Relaxed structures from a DFT study of interstitial H at the metastable form of the coincidence interface of IrAl(110) with O-terminated α-quartz SiO2(0001)

They can include metastable forms and reference structures, such as a clean host or a free molecule. Learned potentials proposed many of the starting structures, and made any amorphous part.

A periodic cell (Al64HIr64), relaxed in r2SCAN:
129
Lattice="11.9744 0 0 0 11.9744 0 0 0 11.9744" pbc="T T T"
Ir 0.011 2.995 0.038
Ir 3.007 2.993 0.023
Ir 5.998 2.989 0.027
Ir 8.988 2.993 0.023
Ir 0.011 5.99 0.016
Ir 3.009 5.987 0.021
Ir 5.998 5.983 0.024
Ir 8.986 5.987 0.021
Ir 0.01 8.972 0.016
Ir 3.009 8.974 0.021
Ir 5.998 8.979 0.024
Ir 8.986 8.974 0.021
Ir 0.011 11.967 0.037
Ir 3.007 11.969 0.023
Ir 5.998 11.973 0.027
Ir 8.988 11.968 0.023
Al 1.526 1.494 1.504
Al 4.498 1.494 1.528
Al 7.498 1.494 1.528
Al 10.47 1.494 1.504
Al 1.52 4.518 1.51
Al 4.501 4.487 1.522
Al 7.494 4.487 1.522
Al 10.476 4.518 1.51
Al 1.509 7.481 1.521
Al 4.505 7.481 1.52
Al 7.49 7.481 1.52
Al 10.486 7.481 1.521
Al 1.52 10.443 1.51
Al 10.476 10.443 1.51
Al 4.501 10.475 1.522
Al 7.494 10.475 1.522
H 0.011 1.493 3.019
Ir 2.992 2.995 3.019
Ir 5.998 2.993 3.019
Ir 9.003 2.995 3.019
Ir 0.01 3.159 3.019
Ir 0.01 6.029 3.019
Ir 3.014 5.99 3.019
Ir 5.998 5.985 3.019
Ir 8.982 5.99 3.019
Ir 0.01 8.932 3.019
Ir 3.014 8.972 3.019
Ir 5.998 8.976 3.019
Ir 8.982 8.971 3.019
Ir 0.011 11.803 3.02
Ir 2.992 11.967 3.019
Ir 5.998 11.969 3.019
Ir 9.003 11.967 3.019
Al 1.526 1.494 4.535
Al 4.498 1.494 4.51
Al 7.498 1.494 4.511
Al 10.47 1.494 4.534
Al 1.519 4.518 4.528
Al 4.501 4.487 4.516
Al 7.494 4.487 4.516
Al 10.476 4.518 4.529
Al 1.509 7.481 4.518
Al 4.505 7.481 4.519
Al 7.49 7.481 4.519
Al 10.486 7.481 4.518
Al 1.52 10.443 4.528
Al 10.476 10.443 4.528
Al 4.501 10.475 4.516
Al 7.494 10.475 4.516
Ir 0.011 2.995 6.001
Ir 3.007 2.993 6.016
Ir 5.998 2.989 6.012
Ir 8.988 2.993 6.016
Ir 0.011 5.99 6.022
Ir 3.009 5.987 6.018
Ir 5.998 5.983 6.014
Ir 8.986 5.987 6.018
Ir 0.011 8.972 6.022
Ir 3.009 8.975 6.018
Ir 5.998 8.979 6.014
Ir 8.986 8.975 6.018
Ir 0.011 11.967 6.001
Ir 3.007 11.969 6.016
Ir 5.998 11.973 6.012
Ir 8.988 11.969 6.016
Al 1.502 1.494 7.506
Al 4.501 1.494 7.51
Al 7.495 1.494 7.51
Al 10.494 1.494 7.506
Al 1.507 4.487 7.51
Al 4.503 4.485 7.511
Al 7.493 4.485 7.511
Al 10.488 4.487 7.51
Al 1.51 7.481 7.514
Al 4.505 7.481 7.513
Al 7.491 7.481 7.513
Al 10.485 7.481 7.514
Al 1.507 10.475 7.51
Al 4.503 10.476 7.511
Al 7.493 10.476 7.511
Al 10.488 10.475 7.51
Ir 0.011 2.993 9.007
Ir 3.003 2.989 9.007
Ir 5.998 2.989 9.007
Ir 8.993 2.989 9.007
Ir 0.011 5.985 9.007
Ir 3.005 5.983 9.007
Ir 5.998 5.982 9.007
Ir 8.99 5.983 9.007
Ir 0.011 8.977 9.007
Ir 3.005 8.979 9.006
Ir 5.998 8.979 9.007
Ir 8.99 8.979 9.007
Ir 0.011 11.969 9.007
Ir 3.003 11.973 9.007
Ir 5.998 11.973 9.007
Ir 8.993 11.973 9.007
Al 1.502 1.494 10.507
Al 4.501 1.494 10.504
Al 7.495 1.494 10.503
Al 10.494 1.494 10.507
Al 1.507 4.487 10.503
Al 4.502 4.485 10.502
Al 7.493 4.485 10.502
Al 10.488 4.487 10.503
Al 1.51 7.481 10.499
Al 4.504 7.481 10.5
Al 7.491 7.481 10.499
Al 10.485 7.481 10.499
Al 1.507 10.475 10.503
Al 4.502 10.476 10.502
Al 7.493 10.476 10.502
Al 10.488 10.475 10.503

A periodic cell (Al63HIr63O72Si30), relaxed in r2SCAN with the first 38 atoms held:
229
Lattice="0 8.4671 0 -14.9678 0 0 -0.5957 -0.9874 24.3808" pbc="T T T"
Al -13.239 5.797 0.033
Ir -11.657 3.868 0.146
Al -4.309 5.951 0.081
Ir -5.744 3.912 0.221
Ir -14.895 3.961 0.208
Ir -8.651 4.042 0.193
Ir -2.749 4.044 0.239
Ir -8.664 8.09 0.151
Ir -14.698 8.233 0.214
Ir -11.919 8.235 0.2
Ir -2.847 8.153 0.22
Ir -5.692 8.268 0.215
Si -12.256 1.557 21.5
Si -9.775 5.786 21.554
Si -14.774 5.717 21.72
Si -7.332 1.705 21.752
Si -2.222 1.683 21.795
Si -4.748 5.97 21.777
O -13.635 0.93 21.986
O -1.036 4.882 22.315
O -11.019 5.281 22.415
O -5.954 1.797 22.627
O -8.52 5.962 22.594
O -3.39 6.124 22.657
O -8.517 1.455 22.835
O -11.308 1.643 22.833
O -3.344 1.231 22.923
O -0.981 1.627 22.895
O -5.862 5.511 22.922
O -13.757 5.891 22.994
Al -14.227 0.885 23.607
Al -2.142 5.131 23.638
Al -4.931 0.855 23.801
Al -7.631 5.021 23.814
Al -10.921 5.033 24.148
Al -10.831 0.613 24.221
Al -1.972 0.691 24.34
Al -7.91 0.736 24.374
Al -13.242 3.766 2.09
Al -10.241 3.793 2.133
Al -10.269 8.018 2.076
Al -1.272 8.023 2.15
Ir -14.774 1.715 2.201
Ir -11.747 1.673 2.182
Ir -8.777 1.664 2.153
Ir -5.778 1.69 2.217
Ir -2.787 1.681 2.196
Al -7.262 3.804 2.175
Al -4.269 3.784 2.197
Al -1.303 3.817 2.229
Ir -14.749 5.91 2.185
Ir -11.766 5.905 2.153
Ir -8.78 5.92 2.18
Ir -5.783 5.917 2.199
Ir -2.772 5.94 2.242
Al -13.281 8.045 2.215
Al -7.261 8.013 2.17
Al -4.278 8.045 2.227
Al -13.26 1.693 4.248
Al -10.285 1.683 4.23
Al -13.274 5.92 4.234
Al -10.264 5.922 4.227
Al -7.287 5.924 4.249
Al -7.274 1.686 4.252
Al -4.274 1.69 4.281
Al -1.291 1.694 4.261
Ir -14.75 3.8 4.303
Ir -11.768 3.806 4.266
Ir -8.774 3.786 4.271
Ir -5.776 3.804 4.306
Ir -2.788 3.807 4.32
Al -4.279 5.929 4.267
Al -1.272 5.931 4.279
Ir -14.767 8.048 4.307
Ir -11.766 8.019 4.278
Ir -8.781 8.041 4.278
Ir -5.781 8.031 4.311
Ir -2.772 8.04 4.329
Ir -11.77 1.679 6.35
Ir -11.776 5.916 6.347
Ir -8.778 5.906 6.341
Ir -14.762 1.682 6.39
Ir -8.786 1.69 6.352
Ir -5.773 1.683 6.378
Ir -2.779 1.697 6.395
Al -13.265 3.802 6.413
Al -10.282 3.797 6.388
Al -7.267 3.801 6.394
Al -4.288 3.803 6.442
Al -1.268 3.804 6.424
Ir -14.757 5.928 6.379
Ir -5.774 5.918 6.377
Ir -2.777 5.916 6.39
Al -13.271 8.039 6.437
Al -10.289 8.037 6.391
Al -7.283 8.039 6.413
Al -4.256 8.044 6.433
Al -1.287 8.048 6.474
Ir -11.74 3.803 8.438
Al -10.271 5.935 8.434
Ir -8.803 8.049 8.425
Al -13.246 1.708 8.493
Al -10.305 1.683 8.511
Al -7.286 1.682 8.464
Ir -14.767 3.82 8.475
Ir -8.744 3.817 8.467
Ir -5.82 3.819 8.514
Ir -2.776 3.809 8.486
Al -13.288 5.915 8.514
Al -4.264 5.941 8.51
Al -7.293 5.95 8.486
Al -1.284 5.953 8.537
Ir -14.735 8.043 8.528
Ir -11.774 8.043 8.478
Ir -5.77 8.049 8.459
Ir -2.796 8.059 8.509
Al -4.272 1.691 8.55
Al -1.302 1.68 8.577
Ir -8.83 1.582 10.495
Ir -14.7 1.696 10.497
Ir -5.801 1.676 10.519
Ir -11.749 5.803 10.458
Ir -5.817 5.96 10.488
Ir -8.81 6.063 10.491
Al -7.276 -0.383 10.644
Ir -11.742 1.766 10.578
Ir -14.774 5.926 10.564
Ir -2.777 6.046 10.574
Ir -2.886 1.6 10.689
Al -10.146 3.846 10.654
Al -4.233 3.885 10.662
Ir -7.371 3.778 10.868
Ir -1.23 3.795 10.873
Ir -13.271 -0.44 11.039
Al -13.295 3.753 11.204
Al -10.547 7.898 11.217
Al -1.157 -0.357 11.317
Al -4.392 7.864 11.318
H -13.293 0.168 12.482
Al -7.241 5.765 12.516
Al -4.59 1.627 12.634
Al -10.103 1.653 12.595
Al -12.81 6.07 12.641
Al -1.982 5.231 12.796
Al -1.152 2.231 12.851
O -13.164 4.29 13.015
O -10.379 -0.071 13.056
O -4.825 -0.107 13.14
O -1.116 0.301 13.106
O -7.575 4.126 13.098
O -2.304 3.716 13.738
O -6.887 6.801 13.826
O -9.592 2.577 13.93
O -14.825 2.494 13.998
O -1.99 6.485 13.993
O -4.573 2.513 14.085
O -12.071 6.616 14.09
Si -5.871 -0.566 14.36
Si -13.798 3.631 14.414
Si -8.501 3.665 14.365
Si -11.122 7.845 14.441
Si -1.345 7.865 14.484
Si -3.546 3.499 14.796
O -6.701 0.722 14.874
O -9.255 4.979 14.932
O -11.957 0.626 15.024
O -14.537 4.901 15.092
O -4.299 4.876 15.152
O -2.258 0.408 15.367
O -12.642 3.095 15.423
O -15.033 7.453 15.425
O -7.493 3.14 15.517
O -9.965 7.434 15.49
O -4.986 7.369 15.599
Si -6.972 1.735 16.108
O -2.857 2.893 16.119
Si -9.486 6.029 16.134
Si -12.105 1.756 16.169
Si -14.584 6.081 16.191
Si -4.523 5.997 16.295
Si -2.25 1.472 16.584
O -10.665 1.989 16.866
O -13.142 6.292 16.872
O -8.109 6.269 16.94
O -5.609 1.965 16.951
O -8.122 1.158 17.087
O -0.766 1.72 17.128
O -10.625 5.479 17.14
O -3.145 6.271 17.064
O -13.153 1.261 17.304
O -5.62 5.516 17.376
O -0.653 5.617 17.355
O -3.24 0.948 17.743
Si -9.523 1.397 17.853
Si -12.029 5.722 17.898
Si -7.08 5.692 18.034
Si -14.518 1.435 18.145
Si -2.054 5.78 18.133
Si -4.702 1.47 18.19
O -9.944 -0.035 18.468
O -12.483 4.308 18.531
O -7.549 4.248 18.571
O -5.412 0.214 18.883
O -2.544 4.416 18.863
O -14.862 0.095 18.986
O -9.339 2.434 19.081
O -11.873 6.795 19.092
O -14.404 2.668 19.18
O -4.523 2.682 19.245
O -7.031 6.689 19.315
O -1.929 6.902 19.277
Si -10.856 -0.575 19.69
Si -8.486 3.629 19.73
Si -13.347 3.742 19.773
Si -3.553 3.761 19.94
Si -6.253 -0.554 20.003
Si -0.96 -0.525 20.026
O -11.643 0.672 20.308
O -9.446 4.75 20.35
O -14.146 4.963 20.449
O -4.516 4.864 20.634
O -7.271 0.456 20.726
O -1.936 0.608 20.654
O -12.417 3.047 20.885
O -7.541 3.07 20.926
O -9.978 7.232 20.863
O -2.675 3.046 21.104
O -5.209 7.36 21.123
O -15.189 7.196 21.237

A periodic cell (Al63HIr63O72Si30), relaxed in r2SCAN with the first 38 atoms held:
229
Lattice="0 8.4671 0 -14.9678 0 0 -0.5957 -0.9874 24.3808" pbc="T T T"
Al -13.239 5.797 0.033
Ir -11.657 3.868 0.146
Al -4.309 5.951 0.081
Ir -5.744 3.912 0.221
Ir -14.895 3.961 0.208
Ir -8.651 4.042 0.193
Ir -2.749 4.044 0.239
Ir -8.664 8.09 0.151
Ir -14.698 8.233 0.214
Ir -11.919 8.235 0.2
Ir -2.847 8.153 0.22
Ir -5.692 8.268 0.215
Si -12.256 1.557 21.5
Si -9.775 5.786 21.554
Si -14.774 5.717 21.72
Si -7.332 1.705 21.752
Si -2.222 1.683 21.795
Si -4.748 5.97 21.777
O -13.635 0.93 21.986
O -1.036 4.882 22.315
O -11.019 5.281 22.415
O -5.954 1.797 22.627
O -8.52 5.962 22.594
O -3.39 6.124 22.657
O -8.517 1.455 22.835
O -11.308 1.643 22.833
O -3.344 1.231 22.923
O -0.981 1.627 22.895
O -5.862 5.511 22.922
O -13.757 5.891 22.994
Al -14.227 0.885 23.607
Al -2.142 5.131 23.638
Al -4.931 0.855 23.801
Al -7.631 5.021 23.814
Al -10.921 5.033 24.148
Al -10.831 0.613 24.221
Al -1.972 0.691 24.34
Al -7.91 0.736 24.374
Al -13.24 3.765 2.09
Al -10.24 3.793 2.134
Al -10.268 8.017 2.077
Al -1.27 8.023 2.148
Ir -14.771 1.715 2.2
Ir -11.744 1.673 2.183
Ir -8.776 1.663 2.155
Ir -5.778 1.689 2.218
Ir -2.786 1.681 2.195
Al -7.262 3.803 2.175
Al -4.269 3.783 2.196
Al -1.301 3.816 2.229
Ir -14.747 5.909 2.186
Ir -11.764 5.905 2.154
Ir -8.779 5.92 2.183
Ir -5.783 5.917 2.199
Ir -2.771 5.94 2.24
Al -13.279 8.045 2.215
Al -7.261 8.012 2.171
Al -4.278 8.044 2.226
Al -13.256 1.693 4.248
Al -10.282 1.682 4.234
Al -13.27 5.92 4.236
Al -10.263 5.921 4.229
Al -7.272 1.684 4.254
Al -4.273 1.689 4.279
Al -1.288 1.693 4.258
Ir -14.746 3.799 4.304
Ir -11.765 3.806 4.269
Ir -8.773 3.783 4.276
Ir -5.775 3.803 4.306
Ir -2.787 3.807 4.318
Al -7.286 5.923 4.251
Al -4.277 5.928 4.264
Al -1.27 5.931 4.276
Ir -14.765 8.048 4.305
Ir -11.763 8.019 4.278
Ir -8.779 8.041 4.284
Ir -5.78 8.03 4.312
Ir -2.77 8.039 4.325
Ir -11.765 1.677 6.349
Ir -8.776 5.905 6.342
Ir -14.758 1.679 6.39
Ir -8.781 1.688 6.369
Ir -5.772 1.682 6.379
Ir -2.776 1.695 6.39
Al -13.264 3.803 6.412
Al -10.277 3.796 6.394
Al -7.263 3.8 6.395
Al -4.283 3.802 6.438
Al -1.265 3.804 6.419
Ir -14.758 5.93 6.377
Ir -11.771 5.916 6.35
Ir -5.771 5.917 6.376
Ir -2.775 5.914 6.387
Al -13.268 8.037 6.434
Al -10.283 8.037 6.394
Al -7.279 8.037 6.417
Al -4.254 8.043 6.428
Al -1.288 8.046 6.469
Ir -11.739 3.804 8.43
Ir -8.793 8.021 8.438
Al -13.238 1.714 8.493
Al -10.302 1.685 8.514
Al -7.287 1.683 8.47
Al -4.264 1.691 8.543
Ir -14.774 3.819 8.475
Ir -8.733 3.844 8.482
Ir -5.813 3.82 8.513
Ir -2.77 3.808 8.482
Al -13.305 5.907 8.514
Al -10.273 5.934 8.457
Al -7.279 5.948 8.49
Al -4.256 5.94 8.507
Al -1.284 5.951 8.541
Ir -14.738 8.041 8.532
Ir -11.772 8.039 8.476
Ir -5.763 8.046 8.461
Ir -2.797 8.058 8.502
Al -1.307 1.683 8.566
Ir -11.792 5.791 10.448
Ir -8.832 1.585 10.501
Ir -14.706 1.681 10.493
Ir -5.782 1.673 10.514
Ir -5.808 5.953 10.491
Al -7.255 -0.372 10.634
Ir -11.742 1.792 10.598
Al -10.149 3.855 10.64
Ir -14.788 5.944 10.605
Ir -2.776 6.048 10.575
Ir -8.839 6.093 10.59
Ir -2.878 1.595 10.685
Al -4.211 3.886 10.662
Ir -13.256 -0.412 10.868
Ir -7.319 3.75 10.859
Ir -1.238 3.79 10.887
Al -13.324 3.743 11.227
Al -10.59 7.928 11.187
Al -1.183 -0.361 11.317
Al -4.39 7.863 11.321
H -9.124 6.069 12.186
Al -7.169 5.716 12.539
Al -4.574 1.627 12.633
Al -10.119 1.655 12.599
Al -12.891 6.057 12.6
Al -1.955 5.243 12.8
Al -1.133 2.228 12.856
O -10.434 -0.067 13.039
O -13.168 4.273 13.032
O -4.812 -0.103 13.142
O -1.088 0.296 13.101
O -7.55 4.081 13.096
O -2.295 3.733 13.744
O -6.843 6.777 13.835
O -9.58 2.554 13.938
O -14.828 2.488 14.025
O -1.995 6.498 13.997
O -12.196 6.682 14.038
O -4.563 2.522 14.078
Si -5.85 -0.567 14.364
Si -13.805 3.631 14.434
Si -8.488 3.643 14.364
Si -11.187 7.855 14.419
Si -1.339 7.873 14.486
Si -3.541 3.512 14.793
O -6.7 0.711 14.873
O -9.248 4.962 14.915
O -11.973 0.649 15.032
O -14.555 4.904 15.097
O -4.309 4.882 15.149
O -2.252 0.432 15.352
O -10.031 7.392 15.45
O -15.041 7.459 15.442
O -12.649 3.114 15.452
O -7.487 3.131 15.527
O -4.961 7.386 15.607
Si -6.97 1.723 16.111
O -2.861 2.906 16.122
Si -9.507 6.012 16.113
Si -12.109 1.768 16.185
Si -14.587 6.084 16.197
Si -4.522 6.002 16.296
Si -2.247 1.485 16.579
O -10.663 1.994 16.873
O -13.137 6.289 16.864
O -8.133 6.275 16.922
O -5.607 1.955 16.953
O -8.124 1.146 17.084
O -0.763 1.732 17.128
O -10.632 5.451 17.129
O -3.142 6.256 17.067
O -13.152 1.266 17.322
O -5.636 5.534 17.365
O -0.645 5.621 17.372
O -3.233 0.949 17.736
Si -9.521 1.396 17.855
Si -12.03 5.711 17.892
Si -7.099 5.705 18.019
Si -2.053 5.775 18.14
Si -14.523 1.437 18.151
Si -4.695 1.466 18.19
O -9.949 -0.036 18.465
O -12.494 4.301 18.527
O -7.558 4.26 18.564
O -5.403 0.211 18.885
O -2.538 4.41 18.869
O -14.872 0.092 18.981
O -9.33 2.431 19.083
O -11.866 6.784 19.085
O -14.414 2.664 19.194
O -4.52 2.68 19.243
O -7.048 6.703 19.299
O -1.94 6.9 19.284
Si -10.858 -0.578 19.688
Si -8.482 3.632 19.728
Si -13.351 3.739 19.776
Si -3.553 3.759 19.942
Si -6.257 -0.554 19.997
Si -0.966 -0.527 20.027
O -11.647 0.665 20.309
O -9.446 4.748 20.352
O -14.143 4.964 20.45
O -4.516 4.863 20.635
O -7.271 0.459 20.723
O -1.94 0.608 20.654
O -12.415 3.046 20.883
O -7.536 3.071 20.924
O -9.978 7.231 20.861
O -2.676 3.046 21.108
O -5.218 7.354 21.118
O -15.191 7.196 21.236

A periodic cell (Al63HIr63O72Si30), relaxed in r2SCAN with the first 38 atoms held:
229
Lattice="0 8.4671 0 -14.9678 0 0 -0.5957 -0.9874 24.3808" pbc="T T T"
Al -13.239 5.797 0.033
Ir -11.657 3.868 0.146
Al -4.309 5.951 0.081
Ir -5.744 3.912 0.221
Ir -14.895 3.961 0.208
Ir -8.651 4.042 0.193
Ir -2.749 4.044 0.239
Ir -8.664 8.09 0.151
Ir -14.698 8.233 0.214
Ir -11.919 8.235 0.2
Ir -2.847 8.153 0.22
Ir -5.692 8.268 0.215
Si -12.256 1.557 21.5
Si -9.775 5.786 21.554
Si -14.774 5.717 21.72
Si -7.332 1.705 21.752
Si -2.222 1.683 21.795
Si -4.748 5.97 21.777
O -13.635 0.93 21.986
O -1.036 4.882 22.315
O -11.019 5.281 22.415
O -5.954 1.797 22.627
O -8.52 5.962 22.594
O -3.39 6.124 22.657
O -8.517 1.455 22.835
O -11.308 1.643 22.833
O -3.344 1.231 22.923
O -0.981 1.627 22.895
O -5.862 5.511 22.922
O -13.757 5.891 22.994
Al -14.227 0.885 23.607
Al -2.142 5.131 23.638
Al -4.931 0.855 23.801
Al -7.631 5.021 23.814
Al -10.921 5.033 24.148
Al -10.831 0.613 24.221
Al -1.972 0.691 24.34
Al -7.91 0.736 24.374
Al -13.241 3.764 2.092
Al -10.242 3.792 2.134
Al -10.27 8.015 2.076
Al -1.27 8.021 2.15
Ir -14.772 1.713 2.204
Ir -11.747 1.671 2.185
Ir -8.778 1.663 2.152
Ir -5.777 1.688 2.216
Ir -2.785 1.679 2.196
Al -7.262 3.802 2.174
Al -4.268 3.782 2.196
Al -1.301 3.814 2.23
Ir -14.747 5.907 2.189
Ir -11.766 5.901 2.157
Ir -8.781 5.918 2.18
Ir -5.782 5.915 2.198
Ir -2.769 5.938 2.242
Al -13.28 8.042 2.216
Al -7.261 8.01 2.169
Al -4.277 8.043 2.226
Al -10.284 1.679 4.23
Al -7.272 1.683 4.248
Al -13.272 5.917 4.239
Al -10.264 5.919 4.23
Al -7.287 5.921 4.247
Al -13.259 1.689 4.252
Al -4.273 1.687 4.278
Al -1.288 1.691 4.263
Ir -14.747 3.796 4.309
Ir -11.768 3.802 4.275
Ir -8.774 3.782 4.271
Ir -5.774 3.802 4.304
Ir -2.787 3.804 4.32
Al -4.278 5.926 4.263
Al -1.269 5.928 4.281
Ir -14.764 8.044 4.31
Ir -11.765 8.015 4.282
Ir -8.781 8.038 4.276
Ir -5.78 8.028 4.308
Ir -2.77 8.037 4.327
Ir -8.783 1.684 6.347
Ir -8.776 5.902 6.339
Ir -14.758 1.677 6.397
Ir -11.766 1.672 6.352
Ir -5.771 1.68 6.373
Ir -2.779 1.693 6.393
Al -13.265 3.797 6.424
Al -10.278 3.792 6.394
Al -7.264 3.796 6.39
Al -4.287 3.799 6.441
Al -1.267 3.8 6.426
Ir -14.754 5.925 6.385
Ir -11.774 5.912 6.363
Ir -5.772 5.914 6.374
Ir -2.777 5.912 6.387
Al -13.266 8.035 6.444
Al -10.286 8.033 6.392
Al -7.28 8.035 6.409
Al -4.257 8.041 6.428
Al -1.288 8.044 6.474
Al -10.267 5.926 8.435
Ir -8.797 8.045 8.421
Al -13.244 1.711 8.511
Al -10.285 1.683 8.505
Al -7.282 1.677 8.456
Al -4.275 1.689 8.548
Ir -14.774 3.815 8.486
Ir -11.736 3.774 8.45
Ir -8.734 3.811 8.461
Ir -5.819 3.815 8.514
Ir -2.779 3.805 8.484
Al -13.28 5.907 8.524
Al -7.286 5.946 8.479
Al -4.264 5.937 8.511
Al -1.294 5.948 8.528
Ir -14.733 8.044 8.534
Ir -5.768 8.046 8.457
Ir -11.765 8.064 8.506
Ir -2.802 8.056 8.504
Al -1.315 1.682 8.57
Ir -8.825 1.578 10.497
Ir -14.728 1.654 10.503
Ir -5.805 1.669 10.518
Ir -11.736 5.79 10.464
Ir -5.816 5.959 10.486
Ir -8.794 6.056 10.484
Al -7.276 -0.387 10.644
Ir -14.796 5.941 10.554
Ir -2.776 6.041 10.576
Ir -2.893 1.596 10.688
Ir -11.781 1.833 10.675
Al -10.107 3.853 10.657
Al -4.235 3.884 10.663
Ir -7.356 3.773 10.878
Ir -1.237 3.782 10.895
Ir -13.294 8.016 10.904
Al -13.391 3.78 11.196
Al -10.509 7.892 11.175
Al -1.219 -0.365 11.328
Al -4.396 7.859 11.32
H -12.087 1.728 12.263
Al -7.254 5.768 12.515
Al -10.027 1.612 12.606
Al -4.593 1.627 12.633
Al -12.847 6.069 12.609
Al -1.985 5.225 12.803
Al -1.156 2.231 12.868
O -10.371 -0.108 13.033
O -13.205 4.303 13.01
O -4.829 -0.106 13.14
O -1.112 0.295 13.111
O -7.572 4.127 13.102
O -2.308 3.714 13.754
O -6.893 6.805 13.824
O -9.566 2.551 13.945
O -14.827 2.487 14.012
O -1.995 6.484 13.996
O -4.581 2.515 14.083
O -12.154 6.668 14.056
Si -5.876 -0.564 14.359
Si -13.811 3.638 14.419
Si -8.49 3.659 14.372
Si -11.147 7.848 14.415
Si -1.35 7.862 14.491
Si -3.557 3.498 14.802
O -6.706 0.723 14.875
O -9.265 4.963 14.933
O -11.94 0.656 14.997
O -14.558 4.896 15.108
O -4.31 4.875 15.156
O -2.266 0.41 15.367
O -12.64 3.113 15.416
O -15.044 7.454 15.439
O -7.477 3.148 15.526
O -10.007 7.407 15.472
O -4.99 7.37 15.598
Si -6.972 1.735 16.112
O -2.875 2.889 16.128
Si -9.502 6.019 16.129
Si -12.106 1.768 16.157
Si -14.593 6.081 16.201
Si -4.531 5.999 16.297
Si -2.257 1.471 16.587
O -10.672 1.996 16.869
O -13.145 6.291 16.871
O -8.125 6.272 16.933
O -5.609 1.957 16.956
O -8.13 1.162 17.083
O -0.772 1.727 17.125
O -10.633 5.466 17.142
O -3.151 6.27 17.066
O -13.161 1.26 17.281
O -5.632 5.525 17.376
O -0.657 5.622 17.37
O -3.239 0.942 17.75
Si -9.529 1.4 17.852
Si -12.035 5.718 17.899
Si -7.095 5.696 18.029
Si -14.52 1.431 18.134
Si -2.063 5.78 18.139
Si -4.703 1.463 18.195
O -9.952 -0.035 18.463
O -12.492 4.305 18.53
O -7.56 4.251 18.565
O -5.415 0.206 18.882
O -2.552 4.413 18.863
O -14.869 0.088 18.971
O -9.342 2.432 19.084
O -11.875 6.791 19.092
O -14.4 2.655 19.179
O -4.527 2.675 19.252
O -7.046 6.691 19.312
O -1.941 6.901 19.286
Si -10.858 -0.576 19.689
Si -8.488 3.628 19.729
Si -13.351 3.737 19.774
Si -3.558 3.757 19.942
Si -6.26 -0.558 20.002
Si -0.961 -0.526 20.022
O -11.645 0.67 20.308
O -9.448 4.748 20.352
O -14.151 4.956 20.45
O -4.52 4.861 20.636
O -7.274 0.456 20.726
O -1.932 0.611 20.653
O -12.417 3.046 20.885
O -7.54 3.069 20.923
O -9.977 7.231 20.859
O -2.676 3.046 21.105
O -5.214 7.356 21.12
O -15.185 7.196 21.23
